Relaxed structures: amorphous Hf86Si8Al6 oxynitride with 22% N

A learned potential made each cell by melting and quenching, and DFT then relaxed it at 0 K.

A cell of the glass, with its volume free (Al2Hf31N14O50Si3), relaxed in r2SCAN+rVV10:
100
Lattice="10.5874 0 0 0 10.5874 0 0 0 10.5874" pbc="T T T"
O 6.406 0.62 0.014
O 0.815 4.248 0.051
Hf 4.468 6.517 0.074
O 3.423 8.442 0.205
Hf 5.05 9.852 0.247
O 9.055 5.033 0.483
Hf 7.49 6.374 0.592
O 3.456 0.388 0.723
O 7.676 2.523 0.707
O 0.546 7.352 0.704
Hf 9.59 8.892 0.701
O 4.437 4.608 0.793
O 0.907 9.93 1.073
Hf 9.444 3.253 1.537
O 2.768 3.039 1.633
O 5.297 2.441 1.657
O 6.942 4.668 1.804
Hf 2.1 8.126 1.761
O 3.112 6.442 1.915
N 5.867 6.977 2.001
Hf 2.134 1.123 2.106
N 8.665 7.416 2.102
N 8.362 10.136 2.077
Hf 6.898 1.249 2.202
O 0.271 1.86 2.181
O 5.562 9.969 2.239
Si 4.123 3.129 2.563
Si 5.95 5.466 2.864
Hf 7.103 8.622 2.949
O 2.836 9.815 2.983
N 8.489 2.195 3.111
Hf 9.728 0.549 3.368
O 9.629 4.368 3.401
N 4.688 4.448 3.522
N 3.507 1.882 3.65
Hf 8.887 6.155 3.743
O 1.776 7.623 3.747
O 1.872 4.298 3.787
Hf 2.969 5.95 3.977
O 10.229 9.264 4.085
Hf 4.614 10.524 4.08
N 6.079 1.39 4.167
O 6.911 5.7 4.193
O 1.138 0.806 4.294
O 8.016 7.818 4.7
Hf 1.62 9.414 4.735
Hf 1.935 2.731 4.877
N 6.172 9.378 4.883
Hf 8.858 3.013 5.02
O 4.404 6.946 4.965
O 10.189 6.707 5.219
O 8.956 0.9 5.283
Hf 5.262 3.041 5.369
Al 9.579 8.381 5.515
O 3.377 9.9 5.745
Hf 6.197 7.292 5.771
O 0.179 3.24 5.887
Hf 7.013 0.437 6.003
O 8.668 4.82 6.042
O 2.043 5.647 6.03
O 7.181 2.76 6.117
N 3.362 3.153 6.248
Hf 0.042 5.235 6.55
N 0.615 8.894 6.477
O 5.065 1.277 6.622
N 5.429 4.933 6.683
O 8.636 9.263 6.78
Al 4.029 9.204 7.275
Hf 3.434 5.091 7.37
O 7.534 6.844 7.387
O 5.599 8.459 7.379
O 2.94 7.856 7.568
Hf 7.15 4.778 7.686
Si 1.355 8.028 7.721
Hf 10.14 10.286 7.798
O 9.444 1.576 7.888
Hf 3.522 1.815 7.854
O 6.997 0.082 8.041
O 1.434 0.882 7.994
O 0.526 6.662 8.054
O 2.138 3.541 8.304
O 9.963 4.493 8.385
Hf 7.46 8.609 8.515
O 3.822 10.347 8.696
O 7.123 3.047 8.823
Hf 0.314 2.676 8.859
O 0.959 9.017 8.989
N 3.182 5.702 9.34
O 4.4 2.8 9.352
Hf 8.012 1.305 9.497
N 9.037 9.923 9.529
N 6.313 5.482 9.698
O 8.829 7.376 9.878
Hf 2.078 10.473 9.878
Hf 10.49 5.889 9.959
O 1.777 1.817 10.232
O 6.197 8.267 10.177
Hf 2.801 3.873 10.324
O 9.763 2.12 10.355
Hf 6.048 3.576 10.541

A cell of the glass, with its volume free (Al2Hf31N14O50Si3), relaxed in r2SCAN+rVV10:
100
Lattice="10.6952 0 0 0 10.6952 0 0 0 10.6952" pbc="T T T"
O 3.282 0.498 0.232
Hf 5.081 1.698 0.379
N 4.856 3.739 0.371
Al 8.671 7.575 0.453
O 8.558 10.499 0.596
O 5.89 10.519 0.746
Hf 3.443 9.185 0.801
N 10.202 8.568 0.896
Hf 10.113 2.692 0.996
O 2.006 7.805 1.02
O 0.605 0.57 1.095
O 4.91 7.903 1.266
N 8.686 4.028 1.368
O 6.369 5.604 1.462
N 0.454 5.958 1.845
Si 0.571 7.639 1.897
O 8.181 7.199 2.131
O 1.027 3.054 2.195
Hf 2.232 1.22 2.291
O 9.08 1.522 2.373
N 4.313 2.018 2.393
Hf 4.807 4.257 2.435
Hf 9.897 10.167 2.421
N 3.182 10.051 2.675
Hf 8.091 5.157 2.818
Hf 6.292 7.716 2.753
O 2.962 5.132 2.879
O 6.609 3.919 3.42
Hf 1.002 4.73 3.44
N 0.362 8.373 3.462
O 0.646 0.498 3.568
O 5.279 6.322 3.633
Hf 4.78 0.534 3.782
Si 8.308 1.207 3.796
O 5.916 9.442 3.751
N 8.552 10.221 3.892
O 6.712 1.465 4.026
O 9.723 5.527 4.108
Hf 1.895 9.597 4.379
O 2.857 0.984 4.531
O 7.6 7.563 4.523
O 4.33 3.99 4.703
Hf 3.623 6.278 4.718
O 9.145 2.071 4.876
O 1.311 3.061 4.907
Hf 9.639 7.429 4.867
Al 7.398 9.31 4.958
O 3.346 8.337 5.144
O 1.706 5.747 5.16
Hf 6.284 3.2 5.371
Hf 0.231 1.38 5.579
O 4.867 1.547 5.716
Hf 3.115 2.764 5.823
O 7.213 4.819 5.891
N 0.752 10.081 5.977
O 8.866 8.899 6.248
O 6.443 9.749 6.398
O 10.549 6.963 6.61
N 4.076 6.268 6.666
O 7.16 2.012 6.931
O 1.87 1.598 7.159
O 5.133 3.766 7.197
Hf 6.046 5.73 7.23
Hf 1.694 5.851 7.252
Hf 3.923 8.313 7.258
Hf 5.719 0.676 7.43
O 9.985 1.822 7.388
O 2.538 3.966 7.417
O 0.09 4.537 7.492
Hf 0.327 8.873 7.489
O 3.934 10.347 7.455
O 7.938 6.742 7.591
O 2.072 7.815 7.598
Hf 7.644 8.786 7.894
O 5.774 7.8 7.996
Hf 9.351 5.681 8.427
Hf 0.712 2.909 8.467
Hf 8.269 1.954 8.607
Hf 2.779 0.646 8.839
O 8.314 3.956 8.807
O 9.463 9.136 8.791
N 7.155 0.035 8.885
O 4.71 1.717 8.955
Hf 4.117 3.955 9.031
N 1.304 10.008 9.026
O 0.359 6.642 9.11
N 5.782 5.394 9.237
O 2.849 5.513 9.444
O 2.366 2.53 9.568
O 3.963 8.496 9.567
O 9.989 1.686 9.846
Hf 5.512 7.275 10.055
O 0.3 4.068 10.223
Hf 10.43 10.259 10.199
O 8.605 6.067 10.258
N 7.23 8.402 10.27
O 7.04 2.31 10.357
Si 7.178 10.11 10.519
Hf 7.097 4.355 10.598
Hf 1.262 5.776 10.614

A cell of the glass, with its volume free (Al2Hf31N14O50Si3), relaxed in r2SCAN+rVV10:
100
Lattice="10.6624 0 0 0 10.6624 0 0 0 10.6624" pbc="T T T"
Hf 3.422 2.766 0.086
O 7.409 5.581 0.422
Al 5.674 5.153 0.509
Hf 0.649 5.788 0.527
Hf 5.851 10.265 0.491
Hf 8.821 0.781 0.688
O 10.044 4.183 0.693
Hf 9.307 8.369 0.807
O 1.78 1.518 0.934
O 2.366 4.321 0.93
Hf 1.453 10.163 0.853
O 4.285 6.192 0.981
O 0.861 8.139 1.144
O 5.04 8.508 1.056
O 7.787 2.407 1.279
N 7.711 9.912 1.399
O 9.68 6.53 1.754
O 5.088 0.458 2.138
O 9.99 1.238 2.249
O 3.893 2.646 2.295
O 5.976 5.126 2.408
Hf 8.04 5.546 2.422
O 1.549 6.061 2.372
Si 2.539 4.752 2.511
O 7.159 7.371 2.586
Hf 4.949 7.128 2.721
O 9.683 8.851 2.822
N 1.765 10.193 2.887
Hf 1.173 1.624 3.017
Si 5.055 1.814 3.084
Hf 0.898 7.954 3.158
O 1.629 3.659 3.337
O 9.258 4.186 3.339
O 3.115 7.972 3.268
Hf 7.604 9.184 3.33
Hf 8.481 2.312 3.425
O 3.747 5.206 3.462
N 6.345 2.704 3.744
O 5.551 8.994 3.712
Hf 3.717 9.899 3.756
O 8.05 0.398 4.21
O 10.405 2.255 4.418
O 4.722 0.935 4.512
Hf 5.47 4.589 4.504
O 7.438 5.503 4.525
O 0.186 6.413 4.466
Hf 0.146 4.207 4.697
O 2.164 1.277 4.853
O 5.058 6.706 4.88
N 8.342 8.411 5.223
O 0.21 9.109 5.457
O 8.061 2.789 5.584
O 3.11 9.267 5.621
Hf 6.95 7.051 5.834
Hf 8.945 10.262 5.839
Hf 6.239 1.855 5.862
N 4.593 3.281 5.928
Al 3.021 2.405 5.987
O 1.723 3.67 6.15
Hf 10.062 7.132 6.157
Hf 1.501 10.508 6.179
O 10.065 4.838 6.449
Hf 3.912 7.553 6.449
O 6.2 5.17 6.613
O 7.076 0.122 6.711
O 10.408 0.842 6.676
Hf 8.05 4.296 6.96
O 5.738 8.246 6.995
O 3.189 1.009 7.16
O 3.558 5.71 7.179
N 8.317 6.518 7.3
N 1.085 6.964 7.289
Hf 1.712 4.97 7.692
N 6.494 2.844 7.768
O 9.092 9.512 7.831
Hf 4.905 4.276 8.039
O 3.343 8.277 8.224
N 1.38 10.094 8.266
Hf 7.053 9.547 8.374
Hf 10.249 0.28 8.647
Hf 3.461 10.369 8.698
O 3.078 3.607 8.793
N 8.503 4.153 9.025
Hf 1.157 8.006 8.998
O 0.583 4.374 9.242
O 5.409 6.05 9.311
O 5.236 9.38 9.325
Hf 8.264 6.376 9.352
N 7.273 0.544 9.699
O 9.864 2.015 9.716
Hf 7.039 2.669 9.698
Si 9.912 3.665 9.834
O 2.24 6.55 9.886
N 10.121 7.03 9.854
O 7.677 8.254 9.888
O 4.124 0.923 10.14
Hf 4.167 7.497 10.092
N 5.319 3.546 10.334
O 2.753 9.224 10.373
N 10.249 10.045 10.543

A cell of the glass, with its volume free (Al2Hf31N14O50Si3), relaxed in r2SCAN+rVV10:
100
Lattice="10.86 0 0 0 10.86 0 0 0 10.86" pbc="T T T"
N 10.665 6.471 0.06
Hf 8.536 6.808 0.148
O 1.322 4.103 0.189
N 5.404 7.907 0.196
Hf 9.06 1.805 0.341
O 8.126 8.718 0.408
O 7.518 0.348 0.693
Hf 4.13 1.364 0.755
N 3.06 6.67 0.812
Hf 1.304 7.869 0.93
Hf 3.106 4.598 1.166
N 5.185 5.145 1.263
Si 4.783 6.855 1.355
O 9.513 3.382 1.534
O 5.876 2.512 1.627
Hf 10.714 4.961 1.561
O 4.874 10.541 1.577
O 0.276 9.425 1.68
Hf 9.186 9.956 1.673
O 3.038 2.463 2.003
O 8.878 6.088 2.182
N 9.147 1.028 2.293
O 2.485 8.715 2.617
Hf 6.995 0.973 2.675
O 0.821 6.312 2.781
O 0.769 3.706 2.948
O 7.467 9.796 2.901
N 4.732 7.391 3
Hf 5.426 4.085 3.079
N 3.388 4.821 3.21
Hf 4.523 9.474 3.307
Hf 10.091 2.406 3.424
O 0.999 1.147 3.514
Hf 1.038 9.95 3.615
Si 8.315 5.639 3.707
Hf 2.733 6.778 3.684
O 9.856 9.543 3.696
O 7.728 2.412 3.949
Hf 2.401 2.975 3.852
N 6.675 5.4 3.909
O 5.516 0.423 3.987
O 4.433 2.767 4.31
N 9.441 4.512 4.374
O 8.712 6.988 4.726
Hf 8.23 9.082 4.711
O 3.095 9.979 4.651
O 1.101 7.829 4.816
Hf 0.076 5.995 4.974
Hf 5.554 6.976 5.018
N 6.033 8.907 4.995
O 1.755 5.1 5.354
O 10.165 2.01 5.514
Al 6.002 10.646 5.534
N 3.596 7.193 5.578
O 0.693 10.181 5.626
O 7.752 0.061 5.675
O 2.364 2.201 5.789
Hf 8.391 3.057 5.795
O 6.362 3.333 6.224
Hf 4.386 2.494 6.275
Hf 2.242 8.935 6.275
Hf 0.866 1.041 6.645
O 4.38 4.527 6.708
O 8.636 8.737 6.711
O 5.131 0.63 6.791
N 6.478 6.265 6.778
O 10.485 6.219 6.923
Si 5.989 4.716 7.14
Hf 2.862 5.896 7.137
Hf 8.44 6.748 7.062
O 8.532 4.525 7.218
O 8.381 1.943 7.627
Hf 8.542 10.707 7.59
N 2.289 10.554 7.677
O 2.109 7.621 7.809
O 10.451 10.621 7.973
O 3.639 2.357 8.159
O 1.571 4.69 8.315
Hf 4.054 0.31 8.524
O 0.842 1.874 8.533
O 6.342 4.108 8.615
Al 8.205 3.426 8.665
O 4 6.073 8.791
O 7.392 10.044 8.943
Hf 10.663 5.529 8.982
O 8.902 6.747 8.984
O 4.739 9.343 8.979
Hf 2.155 3.053 9.375
O 9.764 3.887 9.482
Hf 1.017 10.616 9.497
Hf 3.677 7.78 9.723
O 5.307 0.804 10.08
O 7.574 2.627 10.17
N 1.901 8.9 10.205
O 2.606 0.961 10.26
O 3.963 3.323 10.567
Hf 6.048 3.907 10.645
Hf 6.284 9.767 10.557
O 10.239 0.295 10.681
O 7.437 5.265 10.754

A cell of the glass, with its volume free (Al2Hf31N14O50Si3), relaxed in r2SCAN+rVV10:
100
Lattice="10.7153 0 0 0 10.7153 0 0 0 10.7153" pbc="T T T"
O 7.927 8.096 0.009
Hf 7.384 4.506 0.134
N 2.983 6.766 0.113
O 9.448 5.245 0.421
O 6.465 10.585 0.362
N 3.622 9.872 0.492
Hf 9.764 7.368 0.656
O 0.889 8.364 0.797
Hf 5.063 6.721 0.932
O 9.084 0.116 1.246
O 1.556 0.826 1.245
Hf 3.361 1.342 1.154
O 10.311 2.438 1.243
O 7.589 2.618 1.28
O 1.869 4.856 1.516
O 6.78 5.518 1.827
Hf 7.489 9.442 1.774
Hf 10.623 4.276 1.913
Si 4.204 9.528 2.044
Hf 2.022 7.133 2.07
O 0.014 6.439 2.241
N 5.57 8.471 2.163
O 8.902 8.145 2.409
Hf 8.832 1.74 2.573
N 3.913 6.127 2.585
O 4.356 0.351 2.736
O 3.422 2.713 2.735
N 3.034 8.785 3.023
O 8.984 3.878 3.083
N 7.517 0.175 3.386
Hf 2.935 4.489 3.57
O 0.901 4.055 3.731
Hf 7.39 5.105 3.823
Hf 4.597 7.488 4.044
Hf 10.147 7.547 4.027
O 0.092 9.72 3.973
O 1.5 7.083 4.122
O 5.712 4.22 4.347
O 9.719 1.815 4.441
Hf 3.795 1.583 4.512
O 9.393 5.877 4.623
O 6.52 6.817 4.582
Hf 1.907 9.264 4.698
Si 6.592 10.672 4.757
O 5.755 9.218 4.895
O 3.651 5.884 5.077
O 8.785 8.606 5.073
Hf 9.493 10.656 5.243
O 3.441 3.352 5.283
Hf 10.156 3.917 5.299
N 5.46 0.985 5.541
N 2.717 0.232 5.643
O 8.056 4.181 5.555
N 3.466 8.263 5.766
O 1.091 5.053 6.104
O 0.541 8.041 6.059
Hf 7.214 8.095 6.133
O 7.567 10.424 6.079
Hf 4.949 4.717 6.176
Hf 2.193 6.698 6.413
Hf 4.39 9.822 6.534
O 0.603 2.374 6.614
O 8.144 2.084 6.857
Al 6.473 1.638 6.988
N 10.487 10.639 6.988
O 6.5 6.129 7.123
N 5.837 3.353 7.411
Hf 7.774 4.325 7.526
N 9.921 4.221 7.609
O 3.36 5.014 7.556
Hf 1.659 0.636 7.71
Hf 1.534 3.878 7.745
O 8.463 8.089 7.749
O 5.887 8.829 7.663
O 2.915 2.312 7.919
Hf 10.525 8.626 7.918
Hf 9.71 2.035 8.028
O 1.833 7.665 8.172
O 3.397 10.04 8.327
O 6.186 0.85 8.563
Hf 4.469 3.092 9.014
Hf 6.893 7.338 9.035
O 8.165 5.641 9.115
O 0.715 1.846 9.198
Al 10.048 5.339 9.217
O 8.351 3.136 9.346
N 0.809 9.911 9.308
O 9.04 0.692 9.447
O 10.267 7.155 9.411
N 1.091 4.827 9.56
Hf 5.056 10.158 9.654
Hf 2.306 8.617 9.926
O 5.295 8.169 10.042
O 4.142 1.364 10.057
O 5.944 5.752 10.081
O 6.047 3.101 10.247
Hf 7.393 1.497 10.274
O 3.529 4.056 10.472
Si 2.354 5.165 10.611
Hf 0.024 0.582 10.711

A cell of the glass, with its volume free (Al3Hf32N15O50Si2), relaxed in r2SCAN+rVV10:
102
Lattice="10.8038 0 0 0 10.8038 0 0 0 10.8038" pbc="T T T"
O 5.512 0.311 0.071
Hf 4.029 2.04 0.121
O 5.669 8.02 0.159
N 2.649 3.605 0.309
Hf 2.874 5.703 0.321
Hf 4.163 9.545 0.301
Hf 7.155 1.697 0.598
O 5.698 3.045 0.931
Hf 9.844 3.899 0.995
Hf 1.063 0.57 1.143
O 3.327 7.763 1.102
N 3.163 0.698 1.38
Hf 1.332 8.063 1.406
Hf 8.484 9.736 1.415
Hf 8.431 6.755 1.539
O 0.868 4.886 1.744
O 4.328 5.538 1.654
Si 1.776 3.498 1.835
O 6.729 5.774 1.78
N 0.466 2.4 1.907
O 8.595 2.53 1.881
O 7.212 0.341 2.097
Al 5.629 4.411 2.055
Hf 5.367 7.384 2.142
N 10.114 10.747 2.103
O 10.227 7.781 2.297
N 7.29 8.324 2.424
O 4.814 9.419 2.465
O 9.305 5.244 2.58
O 1.579 9.697 2.649
Al 9.814 1.64 2.872
O 2.832 3.478 3.044
O 1.868 6.797 2.951
Hf 3.439 0.023 3.409
O 5.832 3.726 3.571
Hf 0.061 5.875 3.712
Hf 10.59 9.401 3.841
Hf 6.556 10.12 3.804
O 5.136 0.837 3.927
O 4.762 7.002 4.166
O 8.63 9.782 4.17
O 0.531 4.025 4.405
O 2.258 1.257 4.53
O 9.81 1.732 4.604
Hf 2.592 7.379 4.805
O 3.269 9.306 4.837
N 0.486 7.729 4.901
Hf 6.247 2.603 5.043
Hf 2.42 3.379 5.013
O 7.257 0.79 5.137
O 8.024 3.528 5.252
O 5.87 8.979 5.443
O 2.73 5.406 5.548
O 9.803 5.591 5.488
O 7.111 6.576 5.457
Si 5.694 7.323 5.514
N 0.099 10.418 5.565
O 4.234 2.859 5.695
Hf 9.836 3.415 5.795
Hf 8.889 0.086 6.024
Al 1.366 0.845 5.998
O 9.037 8.746 6.569
Hf 8.645 6.698 6.651
N 1.252 2.524 6.808
Hf 0.505 8.745 6.798
Hf 4.066 9.338 6.844
N 4.868 7.128 6.995
N 2.312 7.809 6.952
N 5.027 0.411 7.113
O 6.288 3.342 7.078
O 2.208 10.433 7.078
O 9.253 1.917 7.292
Hf 3.059 5.96 7.51
Hf 4.533 2.368 7.622
O 8.913 4.991 7.943
O 7.871 10.558 7.982
O 3.463 3.991 8.196
O 1.266 5.184 8.24
O 10.219 7.401 8.154
O 7.447 7.581 8.324
N 10.575 10.133 8.468
Hf 7.338 3.867 8.667
Hf 5.991 0.027 8.779
Hf 1.668 3.133 8.849
Hf 8.897 8.929 8.832
N 4.506 9.295 9.001
Hf 1.779 10.697 9.044
Hf 9.59 1.121 9.109
N 3.182 1.506 9.137
Hf 5.602 7.185 9.074
O 6.014 2.105 9.277
Hf 10.514 5.783 9.341
O 6.283 5.291 9.367
O 3.722 6.332 9.472
N 0.627 1.321 9.995
O 0.051 3.874 9.991
O 8.454 2.76 10.107
O 8.284 0.09 10.437
O 1.046 6.727 10.673
O 1.893 9.59 10.746
O 9.069 5.537 10.793
O 8.886 8.278 10.792
